Relaxed structures from a DFT study of interstitial H near the interface of pseudomorphic Si0.5Ge0.5 on Si(001)

They can include metastable forms and reference structures, such as a clean host or a free molecule. Learned potentials proposed many of the starting structures, and made any amorphous part.

A periodic cell (Ge60HSi180, net moment 1 μB), relaxed in HSE06:
241
Lattice="12.174 0 0 0 12.174 0 0 0 33.1968" pbc="T T T"
Ge 7.908 0.597 0.69
Si 11.592 1.819 0.672
Si 3.045 3.022 0.73
Si 6.673 4.267 0.669
Ge 10.345 5.473 0.664
Ge 1.835 6.67 0.714
Si 5.465 7.968 0.685
Ge 9.116 9.164 0.701
Ge 0.629 10.311 0.699
Si 4.269 11.573 0.725
Ge 6.077 6.113 2.048
Ge 0.029 0.023 2.108
Si 3.656 1.209 2.108
Ge 7.252 2.456 2.106
Ge 11.002 3.631 2.095
Si 2.417 4.816 2.108
Ge 9.791 7.32 2.127
Si 1.233 8.498 2.121
Si 4.898 9.766 2.092
Si 8.481 10.964 2.124
Si 1.87 0.618 3.509
Si 5.447 1.792 3.513
Ge 9.132 3.047 3.515
Si 0.632 4.26 3.515
Ge 4.234 5.477 3.495
Ge 7.902 6.734 3.522
Si 11.643 7.881 3.513
Ge 3.064 9.152 3.502
Si 6.685 10.367 3.506
Ge 10.321 11.56 3.503
Si 6.087 0.002 4.892
Ge 1.232 2.431 4.937
Ge 4.869 3.621 4.938
Si 0.033 6.068 4.88
Si 3.654 7.308 4.894
Si 7.291 8.569 4.889
Ge 11.002 9.704 4.898
Si 2.478 11.009 4.895
Ge 9.732 1.219 4.984
Ge 8.503 4.878 4.96
Si 7.856 0.626 6.315
Si 6.693 4.222 6.347
Ge 10.404 5.482 6.338
Ge 1.852 6.663 6.305
Ge 5.481 7.908 6.282
Ge 9.13 9.094 6.312
Ge 0.658 10.424 6.321
Si 4.275 11.603 6.267
Si 11.586 1.819 6.367
Si 3.044 3.06 6.359
Ge 3.669 1.22 7.737
Si 7.272 2.418 7.708
Si 11.005 3.631 7.714
Si 2.474 4.854 7.74
Ge 6.093 6.056 7.744
Si 9.731 7.284 7.747
Ge 1.211 8.529 7.727
Ge 4.862 9.785 7.689
Ge 8.566 11.001 7.705
Si 0.027 0.043 7.77
Si 5.497 1.872 9.136
Ge 9.143 3.019 9.063
Ge 0.641 4.242 9.15
Si 4.256 5.449 9.141
Si 7.935 6.7 9.11
Ge 6.716 10.387 9.128
Si 10.405 11.547 9.119
Si 1.833 0.626 9.152
Ge 11.537 7.907 9.174
Ge 3.044 9.159 9.169
Ge 9.771 1.181 10.522
Si 4.849 3.648 10.522
Ge 8.533 4.876 10.501
Ge 7.337 8.519 10.534
Si 10.928 9.76 10.544
Si 2.414 11.006 10.527
Ge 6.125 0.072 10.565
Si 1.281 2.42 10.563
Si 0.049 6.08 10.554
Ge 3.673 7.27 10.569
Si 3.069 3.056 11.944
Ge 6.685 4.227 11.937
Ge 10.385 5.496 11.939
Si 5.515 7.915 11.93
Si 9.138 9.194 11.947
Ge 0.599 10.371 11.929
Ge 4.227 11.611 11.941
Si 7.977 0.614 11.972
Ge 11.622 1.809 11.963
Si 1.834 6.64 11.959
Si 3.656 1.27 13.34
Si 7.39 2.418 13.328
Si 2.45 4.848 13.35
Ge 1.23 8.487 13.332
Ge 4.898 9.734 13.332
Si 8.574 10.987 13.348
Ge 10.979 3.658 13.404
Ge 6.099 6.118 13.364
Ge 9.708 7.351 13.354
Si 12.17 12.156 13.384
Ge 1.846 0.613 14.741
Ge 5.55 1.79 14.699
Si 4.245 5.519 14.723
Si 9.117 3.066 14.773
Si 0.657 4.287 14.758
Si 7.926 6.676 14.783
Ge 11.554 7.955 14.8
Ge 3.074 9.076 14.789
Ge 6.744 10.386 14.763
Si 10.364 11.561 14.755
Si 5.187 3.777 15.916
Si 6.077 0.003 16.199
Ge 9.698 1.21 16.158
Ge 1.144 2.441 16.177
Si 8.563 4.882 16.155
Ge 0.031 6.079 16.193
Si 3.671 7.251 16.201
Ge 7.325 8.501 16.188
Si 10.944 9.789 16.189
Ge 2.436 10.942 16.204
H 3.979 3.329 16.877
Si 6.768 4.296 17.541
Si 7.873 0.594 17.569
Si 11.513 1.818 17.588
Si 10.35 5.467 17.564
Si 1.858 6.701 17.585
Si 5.465 7.899 17.567
Si 9.158 9.144 17.574
Si 0.574 10.351 17.58
Si 4.277 11.566 17.576
Si 2.726 2.94 17.855
Si 12.157 0 18.939
Si 7.286 2.436 18.909
Si 10.934 3.651 18.939
Si 6.082 6.083 18.923
Si 9.746 7.301 18.919
Si 1.208 8.523 18.93
Si 4.862 9.729 18.928
Si 8.508 10.954 18.932
Si 3.636 1.151 19.005
Si 2.389 4.911 19.014
Si 1.795 0.576 20.329
Si 5.476 1.835 20.297
Si 9.105 3.042 20.289
Si 0.562 4.268 20.328
Si 4.269 5.473 20.306
Si 7.911 6.696 20.279
Si 11.56 7.901 20.294
Si 3.032 9.133 20.291
Si 6.687 10.337 20.29
Si 10.331 11.565 20.295
Si 8.506 4.871 21.648
Si 7.296 8.514 21.649
Si 10.944 9.732 21.647
Si 6.079 12.169 21.646
Si 9.722 1.218 21.651
Si 1.202 2.43 21.658
Si 4.86 3.648 21.665
Si 12.142 6.092 21.684
Si 3.643 7.305 21.65
Si 2.412 10.932 21.681
Si 7.901 0.603 23.011
Si 11.549 1.824 23.014
Si 3.027 3.04 23.015
Si 6.688 4.261 23.014
Si 10.319 5.479 23.028
Si 1.816 6.692 23.014
Si 5.469 7.911 23.009
Si 9.12 9.123 23.01
Si 0.585 10.33 23.027
Si 4.251 11.563 23.009
Si 3.643 1.214 24.367
Si 7.297 2.431 24.368
Si 10.943 3.65 24.373
Si 2.424 4.867 24.37
Si 6.076 6.086 24.372
Si 9.72 7.304 24.381
Si 1.201 8.51 24.379
Si 4.863 9.738 24.366
Si 8.512 10.951 24.368
Si 12.159 12.17 24.37
Si 1.815 0.608 25.722
Si 5.47 1.824 25.723
Si 9.121 3.037 25.731
Si 0.598 4.262 25.727
Si 4.251 5.474 25.727
Si 7.898 6.693 25.736
Si 11.551 7.905 25.736
Si 3.035 9.129 25.722
Si 6.687 10.343 25.726
Si 10.336 11.561 25.73
Si 9.732 1.213 27.091
Si 1.212 2.437 27.082
Si 4.865 3.648 27.084
Si 8.514 4.863 27.089
Si 12.164 6.083 27.094
Si 3.642 7.303 27.08
Si 7.293 8.52 27.09
Si 10.947 9.737 27.089
Si 2.429 10.957 27.077
Si 6.08 12.171 27.08
Si 7.902 0.605 28.442
Si 11.564 1.825 28.442
Si 3.039 3.044 28.44
Si 6.689 4.252 28.446
Si 10.339 5.472 28.448
Si 1.82 6.698 28.445
Si 5.466 7.905 28.439
Si 9.119 9.13 28.447
Si 0.607 10.351 28.437
Si 4.253 11.565 28.436
Si 0.01 0.002 29.8
Si 3.648 1.217 29.796
Si 7.295 2.426 29.808
Si 10.957 3.647 29.804
Si 2.438 4.873 29.799
Si 6.076 6.08 29.798
Si 9.726 7.3 29.801
Si 1.216 8.531 29.797
Si 4.863 9.734 29.787
Si 8.515 10.96 29.804
Si 11.559 7.918 31.143
Si 10.354 11.572 31.146
Si 1.836 0.605 31.168
Si 5.462 1.826 31.165
Si 9.129 3.034 31.157
Si 0.619 4.253 31.154
Si 4.258 5.479 31.17
Si 7.896 6.694 31.157
Si 3.047 9.134 31.155
Si 6.68 10.347 31.15
Si 9.768 1.22 32.516
Si 1.239 2.435 32.529
Si 4.845 3.647 32.535
Si 8.485 4.853 32.5
Si 0.008 6.091 32.481
Si 3.67 7.319 32.518
Si 7.278 8.523 32.508
Si 10.956 9.746 32.493
Si 2.475 10.958 32.526
Si 6.055 12.163 32.511

A periodic cell (Ge60HSi180, charge -1), relaxed in HSE06:
241
Lattice="12.174 0 0 0 12.174 0 0 0 33.1968" pbc="T T T"
Ge 7.907 0.597 0.692
Si 11.59 1.818 0.675
Si 3.043 3.021 0.733
Si 6.671 4.267 0.671
Ge 10.343 5.471 0.667
Ge 1.833 6.669 0.717
Si 5.463 7.968 0.688
Ge 9.115 9.163 0.703
Ge 0.628 10.31 0.701
Si 4.267 11.573 0.727
Ge 0.024 0.021 2.113
Si 3.651 1.207 2.112
Ge 7.247 2.454 2.109
Ge 10.995 3.628 2.101
Si 2.412 4.814 2.114
Ge 6.071 6.111 2.052
Ge 9.785 7.317 2.13
Si 1.227 8.496 2.126
Si 4.891 9.765 2.095
Si 8.477 10.962 2.127
Si 1.863 0.616 3.515
Si 5.441 1.792 3.518
Ge 9.124 3.042 3.523
Si 0.625 4.258 3.522
Ge 4.227 5.475 3.502
Ge 7.896 6.731 3.527
Si 11.636 7.877 3.519
Ge 3.056 9.151 3.51
Si 6.678 10.365 3.509
Ge 10.316 11.555 3.51
Si 6.078 -0.001 4.898
Ge 1.221 2.428 4.946
Ge 4.859 3.618 4.946
Si 0.023 6.064 4.89
Si 3.644 7.306 4.903
Si 7.278 8.566 4.894
Ge 10.99 9.697 4.907
Si 2.465 11.007 4.905
Ge 9.721 1.211 4.993
Ge 8.493 4.874 4.967
Si 7.845 0.616 6.328
Ge 10.392 5.477 6.349
Ge 1.841 6.661 6.316
Ge 5.471 7.904 6.292
Ge 9.113 9.091 6.321
Ge 0.643 10.417 6.333
Si 4.265 11.602 6.275
Si 11.572 1.815 6.378
Si 3.033 3.057 6.37
Si 6.683 4.219 6.356
Ge 3.656 1.216 7.748
Si 7.263 2.414 7.714
Si 10.987 3.625 7.729
Ge 1.201 8.525 7.743
Ge 4.851 9.784 7.698
Ge 8.545 10.988 7.726
Si 0.003 0.035 7.781
Si 2.461 4.85 7.752
Ge 6.079 6.051 7.757
Si 9.708 7.279 7.756
Si 5.488 1.87 9.144
Ge 9.122 3.02 9.083
Si 7.918 6.692 9.13
Si 10.38 11.547 9.142
Si 1.812 0.614 9.156
Ge 0.625 4.239 9.16
Si 4.242 5.442 9.156
Ge 11.513 7.905 9.176
Ge 3.039 9.154 9.182
Ge 6.697 10.365 9.158
Si 4.849 3.642 10.536
Ge 8.498 4.868 10.532
Si 2.402 11.001 10.538
Ge 6.108 0.068 10.576
Ge 9.739 1.183 10.551
Si 1.259 2.405 10.565
Si 0.019 6.082 10.557
Ge 3.677 7.271 10.585
Ge 7.299 8.49 10.577
Si 10.911 9.754 10.556
Si 3.054 3.038 11.927
Si 1.817 6.642 11.935
Ge 0.586 10.358 11.939
Si 7.937 0.623 12.01
Ge 11.598 1.816 11.976
Ge 6.643 4.266 11.99
Ge 10.364 5.487 11.952
Si 5.507 7.833 12.006
Si 9.119 9.182 11.959
Ge 4.216 11.609 11.954
Si 2.401 4.833 13.289
Ge 1.222 8.474 13.343
Ge 4.898 9.72 13.322
Si 3.645 1.268 13.355
Si 7.329 2.433 13.363
Ge 10.965 3.661 13.432
Ge 9.669 7.337 13.369
Si 8.56 10.982 13.357
Si 12.156 12.153 13.383
Ge 5.89 6.024 13.531
Ge 1.821 0.622 14.743
Ge 5.496 1.822 14.771
Si 9.089 3.066 14.773
Si 0.665 4.287 14.765
Si 7.858 6.643 14.76
Ge 11.529 7.949 14.799
Ge 3.077 9.093 14.787
Ge 6.736 10.369 14.771
Si 10.356 11.561 14.757
Si 3.897 5.345 15.024
H 2.599 4.915 15.94
Ge 9.722 1.225 16.157
Ge 1.226 2.47 16.192
Si 4.908 3.624 16.216
Si 8.521 4.877 16.156
Ge 0.02 6.082 16.192
Si 3.669 7.315 16.237
Ge 7.336 8.48 16.184
Si 10.95 9.793 16.188
Ge 2.445 10.958 16.199
Si 6.087 12.17 16.195
Si 6.723 4.265 17.545
Si 10.326 5.465 17.549
Si 7.89 0.601 17.566
Si 11.558 1.832 17.572
Si 3.09 3.046 17.573
Si 1.855 6.716 17.583
Si 5.482 7.917 17.579
Si 9.163 9.143 17.569
Si 0.585 10.356 17.575
Si 4.291 11.573 17.582
Si 12.17 0.01 18.93
Si 3.658 1.218 18.939
Si 7.31 2.441 18.92
Si 10.948 3.656 18.925
Si 2.455 4.873 18.919
Si 6.093 6.081 18.92
Si 9.752 7.301 18.916
Si 1.206 8.528 18.934
Si 4.877 9.74 18.936
Si 8.519 10.957 18.927
Si 1.83 0.605 20.288
Si 5.487 1.831 20.288
Si 9.131 3.041 20.289
Si 0.618 4.264 20.27
Si 4.269 5.477 20.288
Si 7.919 6.7 20.275
Si 11.565 7.91 20.292
Si 3.038 9.141 20.285
Si 6.7 10.348 20.294
Si 10.344 11.57 20.287
Si 6.095 0.006 21.647
Si 1.219 2.438 21.637
Si 4.877 3.655 21.648
Si 8.525 4.874 21.639
Si 0.007 6.083 21.642
Si 3.656 7.31 21.638
Si 7.309 8.519 21.646
Si 10.951 9.739 21.644
Si 9.74 1.218 21.651
Si 2.434 10.958 21.651
Si 7.917 0.609 23.01
Si 11.57 1.828 23.002
Si 3.045 3.046 22.998
Si 6.702 4.265 23.004
Si 10.353 5.477 23
Si 1.831 6.697 22.999
Si 5.48 7.915 23.001
Si 9.131 9.131 23.008
Si 0.605 10.347 23.003
Si 4.264 11.571 23.002
Si 0 0.001 24.362
Si 3.654 1.222 24.36
Si 7.309 2.438 24.364
Si 10.959 3.653 24.362
Si 2.438 4.871 24.359
Si 6.089 6.089 24.362
Si 9.743 7.302 24.362
Si 1.216 8.521 24.36
Si 4.872 9.742 24.358
Si 8.523 10.956 24.367
Si 1.828 0.613 25.718
Si 5.48 1.828 25.718
Si 9.135 3.043 25.723
Si 0.611 4.266 25.72
Si 4.263 5.477 25.719
Si 7.917 6.694 25.721
Si 11.567 7.914 25.723
Si 3.044 9.132 25.715
Si 6.695 10.347 25.721
Si 10.349 11.566 25.724
Si 6.086 0.001 27.076
Si 9.741 1.218 27.085
Si 1.22 2.44 27.078
Si 4.873 3.651 27.079
Si 8.524 4.867 27.083
Si 0.001 6.089 27.084
Si 3.65 7.305 27.073
Si 7.305 8.52 27.079
Si 10.957 9.741 27.083
Si 2.437 10.96 27.072
Si 7.909 0.608 28.438
Si 11.572 1.828 28.439
Si 3.047 3.047 28.437
Si 6.698 4.255 28.442
Si 10.349 5.477 28.442
Si 1.828 6.701 28.44
Si 5.476 7.906 28.431
Si 9.127 9.132 28.441
Si 0.614 10.354 28.433
Si 4.26 11.566 28.433
Si 0.014 0.004 29.797
Si 3.651 1.218 29.795
Si 7.299 2.427 29.805
Si 10.961 3.651 29.801
Si 2.441 4.875 29.797
Si 6.08 6.081 29.795
Si 9.731 7.303 29.798
Si 1.22 8.532 29.795
Si 4.869 9.734 29.783
Si 8.519 10.961 29.8
Si 11.562 7.919 31.142
Si 6.684 10.348 31.148
Si 10.357 11.573 31.145
Si 1.838 0.606 31.168
Si 5.465 1.827 31.164
Si 9.132 3.036 31.154
Si 0.622 4.254 31.154
Si 4.261 5.479 31.169
Si 7.899 6.695 31.155
Si 3.051 9.134 31.154
Si 9.768 1.22 32.516
Si 1.238 2.434 32.53
Si 4.845 3.647 32.536
Si 8.484 4.853 32.5
Si 0.007 6.091 32.482
Si 3.669 7.319 32.519
Si 7.277 8.523 32.509
Si 10.956 9.747 32.494
Si 2.475 10.957 32.526
Si 6.055 12.163 32.511

A periodic cell (Ge60HSi180, net moment 1 μB), relaxed in HSE06:
241
Lattice="12.174 0 0 0 12.174 0 0 0 33.1968" pbc="T T T"
Ge 7.906 0.597 0.689
Si 11.589 1.819 0.674
Si 3.042 3.022 0.731
Si 6.67 4.267 0.669
Ge 10.342 5.473 0.666
Ge 1.832 6.671 0.716
Si 5.462 7.969 0.686
Ge 9.114 9.165 0.701
Ge 0.626 10.312 0.699
Si 4.266 11.574 0.725
Ge 6.068 6.111 2.048
Ge 0.02 0.022 2.11
Si 3.647 1.208 2.109
Ge 7.242 2.453 2.104
Ge 10.992 3.628 2.097
Si 2.408 4.814 2.109
Ge 9.782 7.318 2.128
Si 1.223 8.497 2.122
Si 4.888 9.765 2.092
Si 8.473 10.963 2.124
Si 1.858 0.617 3.511
Si 5.435 1.79 3.513
Ge 9.119 3.041 3.516
Si 0.621 4.258 3.517
Ge 4.223 5.476 3.494
Ge 7.891 6.731 3.522
Si 11.632 7.879 3.515
Ge 3.05 9.153 3.503
Si 6.674 10.365 3.505
Ge 10.311 11.558 3.505
Ge 1.214 2.428 4.939
Ge 4.85 3.617 4.937
Si 0.016 6.064 4.881
Si 3.634 7.307 4.891
Si 7.275 8.565 4.887
Ge 10.985 9.7 4.901
Si 2.459 11.008 4.899
Si 6.07 12.171 4.892
Ge 9.713 1.211 4.988
Ge 8.484 4.87 4.957
Si 7.833 0.616 6.319
Si 6.672 4.218 6.346
Ge 10.382 5.473 6.335
Ge 1.834 6.66 6.305
Ge 5.459 7.907 6.276
Ge 9.111 9.089 6.313
Ge 0.637 10.423 6.327
Si 4.257 11.6 6.269
Si 11.565 1.815 6.37
Si 3.026 3.057 6.36
Ge 3.646 1.216 7.738
Si 7.246 2.412 7.706
Si 10.979 3.625 7.717
Si 2.451 4.85 7.741
Ge 6.06 6.053 7.736
Si 9.702 7.271 7.742
Ge 1.191 8.525 7.728
Ge 4.841 9.779 7.69
Ge 8.536 10.988 7.712
Si 12.17 0.04 7.779
Si 5.472 1.866 9.139
Ge 9.112 3.013 9.063
Ge 0.616 4.237 9.149
Si 4.231 5.442 9.143
Si 7.895 6.699 9.101
Ge 6.688 10.37 9.143
Si 10.367 11.546 9.127
Si 1.808 0.619 9.152
Ge 11.509 7.892 9.16
Ge 3.025 9.152 9.171
Ge 9.722 1.179 10.537
Si 4.82 3.641 10.527
Ge 8.478 4.873 10.484
Si 10.889 9.738 10.523
Si 2.389 10.998 10.526
Ge 6.097 0.065 10.57
Si 1.252 2.412 10.56
Si 0.022 6.076 10.551
Ge 3.648 7.261 10.574
Ge 7.298 8.495 10.556
Si 3.037 3.048 11.945
Ge 6.65 4.22 11.948
Ge 10.329 5.507 11.9
Si 9.111 9.184 11.948
Ge 0.56 10.337 11.895
Ge 4.203 11.605 11.945
Si 7.925 0.621 12.005
Ge 11.59 1.801 11.955
Si 1.81 6.633 11.961
Si 5.478 7.881 11.964
Si 3.641 1.268 13.343
Ge 1.209 8.483 13.332
Ge 4.878 9.728 13.335
Si 8.547 10.979 13.349
Si 12.122 12.115 13.341
Si 7.319 2.424 13.373
Ge 10.903 3.668 13.355
Si 2.433 4.843 13.353
Ge 6.048 6.076 13.411
Ge 9.68 7.343 13.354
Ge 1.809 0.534 14.667
Si 0.572 4.328 14.682
Ge 5.47 1.828 14.778
Si 9.086 3.066 14.775
Si 4.203 5.453 14.797
Si 7.903 6.664 14.788
Ge 11.534 7.946 14.798
Ge 3.056 9.076 14.791
Ge 6.725 10.377 14.766
Si 10.342 11.548 14.751
Ge 0.841 2.345 15.901
Ge 9.667 1.198 16.15
Si 4.939 3.699 16.175
Si 8.542 4.876 16.164
Ge 0.021 6.076 16.201
Si 3.664 7.255 16.2
Ge 7.316 8.495 16.193
Si 10.934 9.784 16.186
Ge 2.432 10.945 16.215
Si 6.063 12.171 16.196
H 2.169 2.742 16.885
Si 6.736 4.287 17.549
Si 7.852 0.591 17.578
Si 11.465 1.803 17.594
Si 10.337 5.466 17.562
Si 1.864 6.701 17.588
Si 5.462 7.895 17.575
Si 9.154 9.143 17.576
Si 0.569 10.347 17.575
Si 4.283 11.566 17.583
Si 3.388 3.154 17.814
Si 0.003 0.003 18.934
Si 7.306 2.445 18.919
Si 10.952 3.661 18.936
Si 6.101 6.089 18.934
Si 9.757 7.305 18.923
Si 1.22 8.527 18.93
Si 4.875 9.732 18.932
Si 8.518 10.958 18.933
Si 3.724 1.187 19
Si 2.473 4.926 19.004
Si 1.834 0.618 20.291
Si 5.528 1.827 20.336
Si 9.132 3.042 20.293
Si 0.616 4.258 20.292
Si 4.3 5.508 20.338
Si 7.928 6.704 20.287
Si 11.576 7.905 20.291
Si 3.046 9.141 20.291
Si 6.703 10.34 20.297
Si 10.348 11.572 20.292
Si 8.53 4.874 21.648
Si 10.965 9.74 21.644
Si 9.746 1.22 21.656
Si 1.228 2.439 21.655
Si 4.886 3.659 21.672
Si 0.013 6.085 21.654
Si 3.673 7.334 21.676
Si 7.317 8.522 21.657
Si 2.444 10.966 21.652
Si 6.122 12.165 21.676
Si 7.938 0.603 23.031
Si 11.574 1.829 23.01
Si 3.054 3.049 23.016
Si 6.712 4.268 23.022
Si 10.358 5.478 23.009
Si 1.839 6.701 23.013
Si 5.497 7.93 23.029
Si 9.144 9.132 23.012
Si 0.616 10.352 23.006
Si 4.274 11.572 23.011
Si 0.007 0.002 24.369
Si 3.662 1.222 24.369
Si 7.319 2.436 24.374
Si 10.966 3.655 24.37
Si 2.443 4.875 24.371
Si 6.098 6.093 24.376
Si 9.75 7.305 24.369
Si 1.223 8.527 24.367
Si 4.883 9.753 24.376
Si 8.542 10.953 24.382
Si 1.834 0.614 25.724
Si 5.488 1.829 25.726
Si 9.143 3.044 25.732
Si 0.616 4.268 25.727
Si 4.27 5.479 25.728
Si 7.925 6.698 25.731
Si 11.573 7.918 25.729
Si 3.051 9.135 25.722
Si 6.708 10.354 25.734
Si 10.362 11.566 25.737
Si 6.095 0.005 27.086
Si 9.749 1.219 27.092
Si 1.225 2.441 27.083
Si 4.879 3.653 27.085
Si 8.53 4.869 27.089
Si 0.006 6.092 27.089
Si 3.655 7.307 27.08
Si 7.311 8.523 27.087
Si 10.965 9.74 27.093
Si 2.442 10.961 27.079
Si 7.916 0.612 28.445
Si 11.577 1.83 28.444
Si 3.051 3.048 28.441
Si 6.702 4.258 28.446
Si 10.354 5.48 28.447
Si 1.832 6.703 28.444
Si 5.48 7.908 28.436
Si 9.132 9.135 28.448
Si 0.621 10.354 28.441
Si 4.265 11.568 28.438
Si 0.017 0.005 29.801
Si 3.654 1.219 29.797
Si 7.303 2.43 29.809
Si 10.965 3.652 29.804
Si 2.444 4.875 29.8
Si 6.083 6.083 29.798
Si 9.733 7.304 29.802
Si 1.223 8.532 29.8
Si 4.871 9.735 29.786
Si 8.522 10.963 29.804
Si 11.564 7.92 31.145
Si 6.685 10.35 31.15
Si 10.359 11.575 31.147
Si 1.841 0.607 31.17
Si 5.467 1.829 31.165
Si 9.135 3.039 31.157
Si 0.624 4.256 31.156
Si 4.263 5.481 31.17
Si 7.9 6.697 31.158
Si 3.053 9.135 31.156
Si 9.768 1.222 32.516
Si 1.238 2.435 32.53
Si 4.844 3.647 32.535
Si 8.484 4.855 32.501
Si 0.007 6.092 32.483
Si 3.669 7.319 32.519
Si 7.277 8.524 32.509
Si 10.955 9.748 32.494
Si 2.474 10.958 32.526
Si 6.054 12.164 32.51
